Relaxed structures: I4/mmm K2HgO2(110) on Cmcm Ta3N5(001)

2 cells of K2HgO2(110) on 4 of Ta3N5(001), with [1-11] along [310]; the film is strained by +3.5% and +0.4% in the plane and −1.1% along its normal. The learned potential PET-MAD placed the film on the substrate, for up to three pairs of terminations. DFT then relaxed up to 6 Å on each side of the interface, with the rest of the substrate held and the rest of the film rigid, and the same atoms of each slab alone.

The interface (14 Hg, 28 K, 100 N, 28 O and 60 Ta atoms), relaxed in r2SCAN+rVV10:
230
Lattice="5.811 5.1202 0 -3.874 10.2404 0 0 0 56" pbc="T T F"
N 1.934 2.02 6.634
N -0.003 7.14 6.634
N 3.871 7.14 6.634
N 1.934 12.26 6.634
Ta -0.003 1.461 6.899
Ta -1.94 6.581 6.899
Ta 1.934 6.581 6.899
Ta -0.003 11.702 6.899
N 1.935 4.817 7.356
N -0.002 9.937 7.356
N 3.872 9.937 7.356
N 1.935 15.057 7.356
Ta 1.936 3.241 8.459
Ta -0.001 8.361 8.459
Ta 3.873 8.361 8.459
Ta 1.936 13.481 8.459
N -0.001 2.507 8.569
N -1.938 7.627 8.569
N 1.936 7.627 8.569
N -0.001 12.748 8.569
N 1.939 4.658 9.967
N 0.002 9.778 9.967
N 3.876 9.778 9.967
N 1.939 14.898 9.967
N 1.937 1.987 10.37
N -0.001 7.107 10.37
N 3.874 7.107 10.37
N 1.937 12.227 10.37
Ta 0.002 1.381 10.568
Ta -1.935 6.501 10.568
Ta 1.94 6.501 10.568
Ta 0.003 11.621 10.568
Ta 1.937 3.752 11.781
Ta 0 8.872 11.781
Ta 3.874 8.872 11.781
Ta 1.937 13.992 11.781
N 0 3.158 11.921
N -1.937 8.278 11.921
N 1.937 8.278 11.921
N 0 13.398 11.921
N 0 0.482 12.388
N -1.937 5.602 12.388
N 1.937 5.602 12.388
N 0 10.722 12.388
Ta 0 2.016 13.732
N 1.937 2.694 13.732
Ta -1.937 7.137 13.732
Ta 1.937 7.137 13.732
N 0 7.814 13.732
N 3.874 7.814 13.732
Ta 0 12.257 13.732
N 1.937 12.934 13.732
N 0 0.482 15.076
N -1.937 5.602 15.076
N 1.937 5.602 15.076
N 0 10.722 15.076
N 0 3.158 15.544
N -1.937 8.278 15.544
N 1.937 8.278 15.544
N 0 13.398 15.544
Ta 1.937 3.752 15.684
Ta 0 8.872 15.684
Ta 3.874 8.872 15.684
Ta 1.937 13.992 15.684
Ta 0 1.369 16.917
Ta -1.937 6.489 16.917
Ta 1.937 6.489 16.917
Ta 0 11.609 16.917
N 1.937 1.963 17.057
N 0 7.083 17.057
N 3.874 7.083 17.057
N 1.937 12.203 17.057
N 1.937 4.639 17.524
N 0 9.759 17.524
N 3.874 9.759 17.524
N 1.937 14.879 17.524
N 0 2.426 18.868
Ta 1.937 3.104 18.868
N -1.937 7.547 18.868
N 1.937 7.547 18.868
Ta 0 8.224 18.868
Ta 3.874 8.224 18.868
N 0 12.667 18.868
Ta 1.937 13.344 18.868
N 1.937 4.639 20.212
N 0 9.759 20.212
N 3.874 9.759 20.212
N 1.937 14.879 20.212
N 1.937 1.963 20.68
N 0 7.083 20.68
N 3.874 7.083 20.68
N 1.937 12.203 20.68
Ta 0 1.369 20.82
Ta -1.937 6.489 20.82
Ta 1.937 6.489 20.82
Ta 0 11.609 20.82
Ta 1.937 3.752 22.053
Ta 0 8.872 22.053
Ta 3.874 8.872 22.053
Ta 1.937 13.992 22.053
N 0 3.158 22.193
N -1.937 8.278 22.193
N 1.937 8.278 22.193
N 0 13.398 22.193
N 0 0.482 22.66
N -1.937 5.602 22.66
N 1.937 5.602 22.66
N 0 10.722 22.66
Ta 0 2.016 24.004
N 1.937 2.694 24.004
Ta -1.937 7.137 24.004
Ta 1.937 7.137 24.004
N 0 7.814 24.004
N 3.874 7.814 24.004
Ta 0 12.257 24.004
N 1.937 12.934 24.004
N 0 0.482 25.348
N -1.937 5.602 25.348
N 1.937 5.602 25.348
N 0 10.722 25.348
N 0 3.158 25.816
N -1.937 8.278 25.816
N 1.937 8.278 25.816
N 0 13.398 25.816
Ta 1.937 3.752 25.956
Ta 0 8.872 25.956
Ta 3.874 8.872 25.956
Ta 1.937 13.992 25.956
Ta 0.036 1.389 27.2
Ta -1.949 6.483 27.179
Ta 1.941 6.494 27.177
Ta -0.033 11.629 27.197
N 1.937 1.987 27.314
N 0.001 7.077 27.308
N 3.886 7.083 27.346
N 1.921 12.193 27.302
N 1.937 4.66 27.794
N -0.01 9.76 27.789
N 3.904 9.751 27.787
N 1.945 14.889 27.774
N 0.07 2.481 29.131
N -1.96 7.521 29.088
N 1.946 7.595 29.139
N -0.063 12.745 29.111
Ta -0.065 8.224 29.167
Ta 3.993 8.211 29.185
Ta 1.885 13.339 29.17
Ta 1.941 3.266 29.337
N 2.01 14.793 30.44
N -0.165 9.655 30.459
N 3.894 9.699 30.488
N 1.912 4.815 30.637
N 1.879 12.032 30.763
Ta -2.009 6.378 30.85
Ta 1.963 6.682 30.885
N -0.071 6.961 30.902
N 3.975 6.969 30.934
N 1.948 1.987 30.981
Ta -0.052 11.451 30.954
Ta 0.087 1.179 31.071
K 0.04 4.541 32.716
O 1.841 7.624 32.782
Hg 2.596 9.519 32.775
O 0.16 11.231 32.8
O 0.145 0.782 32.907
O -2.162 6.212 32.896
K -0.631 8.742 33.054
K 1.719 13.371 33.104
K 3.577 5.885 33.577
Hg 2.084 2.326 33.72
O -0.575 9.339 35.734
Hg 0.348 11.124 35.717
Hg -0.654 3.372 35.844
O 0.274 5.129 35.756
K -1.957 6.759 35.75
K 1.513 7.591 35.792
K -3.204 10.247 35.799
O 1.29 12.902 35.78
O 4.185 6.761 35.925
K 2.929 4.296 36.092
Hg 1.731 2.06 38.52
O 2.599 3.861 38.518
K 0.445 5.522 38.52
K 3.988 6.276 38.52
O -2.243 6.421 38.518
O 1.832 7.939 38.52
K -0.855 8.836 38.52
Hg 2.7 9.74 38.52
O -3.01 10.499 38.52
K 1.413 13.203 38.52
Hg -0.69 3.34 41.215
K 2.866 4.242 41.215
O 0.178 5.141 41.213
O 4.254 6.659 41.215
K -1.977 6.802 41.215
K 1.567 7.556 41.215
O -0.589 9.219 41.215
K -3.276 10.116 41.215
Hg 0.279 11.02 41.215
O 1.146 12.821 41.213
Hg 1.731 2.06 43.91
O 2.599 3.861 43.908
K 0.445 5.522 43.91
K 3.988 6.276 43.91
O -2.243 6.421 43.908
O 1.832 7.939 43.91
K -0.855 8.836 43.91
Hg 2.7 9.74 43.91
O -3.01 10.499 43.91
K 1.413 13.203 43.91
Hg -0.688 3.337 46.637
K 2.873 4.241 46.594
O 0.223 5.104 46.636
O 4.201 6.695 46.636
K -1.97 6.801 46.594
K 1.558 7.557 46.595
O -0.642 9.255 46.636
K -3.285 10.118 46.595
Hg 0.28 11.018 46.637
O 1.192 12.784 46.636
Hg 1.73 2.053 49.286
O 2.65 3.811 49.275
K 0.483 5.56 49.315
K 3.947 6.235 49.318
O -2.193 6.371 49.275
O 1.772 7.979 49.276
K -0.896 8.795 49.318
Hg 2.698 9.733 49.286
O -3.071 10.539 49.276
K 1.452 13.24 49.315

The strained slab of I4/mmm K2HgO2(110) alone (14 Hg, 28 K and 28 O atoms), relaxed in r2SCAN+rVV10:
70
Lattice="5.811 5.1202 0 -3.874 10.2404 0 0 0 30.24" pbc="T T F"
K 0.529 5.535 7.046
K 3.985 6.189 7.046
K -0.857 8.749 7.046
K 1.498 13.215 7.046
Hg 1.772 2.022 7.098
O 2.694 3.775 7.095
O -2.149 6.335 7.095
O 1.82 7.948 7.095
Hg 2.742 9.701 7.098
O -3.021 10.508 7.095
Hg -0.648 3.303 9.713
K 2.914 4.203 9.749
O 0.265 5.063 9.713
O 4.252 6.663 9.713
K -1.929 6.763 9.749
O -0.591 9.223 9.714
Hg 0.321 10.983 9.713
O 1.233 12.743 9.714
K 1.602 7.523 9.751
K -3.24 10.083 9.75
Hg 1.774 2.024 12.426
O 2.642 3.825 12.424
K 0.488 5.486 12.426
K 4.031 6.24 12.426
O -2.201 6.385 12.424
O 1.875 7.903 12.426
K -0.812 8.8 12.426
Hg 2.743 9.704 12.426
O -2.967 10.463 12.426
K 1.456 13.167 12.426
Hg -0.647 3.304 15.122
K 2.909 4.206 15.121
O 0.221 5.105 15.119
O 4.296 6.623 15.121
K -1.934 6.766 15.121
K 1.609 7.52 15.122
O -0.546 9.183 15.121
K -3.233 10.08 15.122
Hg 0.322 10.984 15.122
O 1.189 12.785 15.119
Hg 1.774 2.024 17.817
O 2.642 3.825 17.814
K 0.488 5.486 17.816
K 4.031 6.24 17.817
O -2.201 6.385 17.814
O 1.875 7.903 17.817
K -0.812 8.8 17.817
Hg 2.743 9.704 17.817
O -2.967 10.463 17.817
K 1.456 13.167 17.816
Hg -0.645 3.301 20.543
K 2.916 4.205 20.5
O 0.266 5.068 20.542
O 4.243 6.659 20.543
K -1.927 6.765 20.5
K 1.601 7.521 20.501
O -0.599 9.219 20.543
K -3.242 10.082 20.501
Hg 0.323 10.982 20.543
O 1.235 12.748 20.542
Hg 1.773 2.017 23.192
O 2.693 3.775 23.181
K 0.526 5.524 23.221
K 3.99 6.199 23.224
O -2.15 6.335 23.181
O 1.814 7.943 23.183
K -0.853 8.759 23.224
Hg 2.741 9.698 23.192
O -3.028 10.503 23.183
K 1.495 13.204 23.221
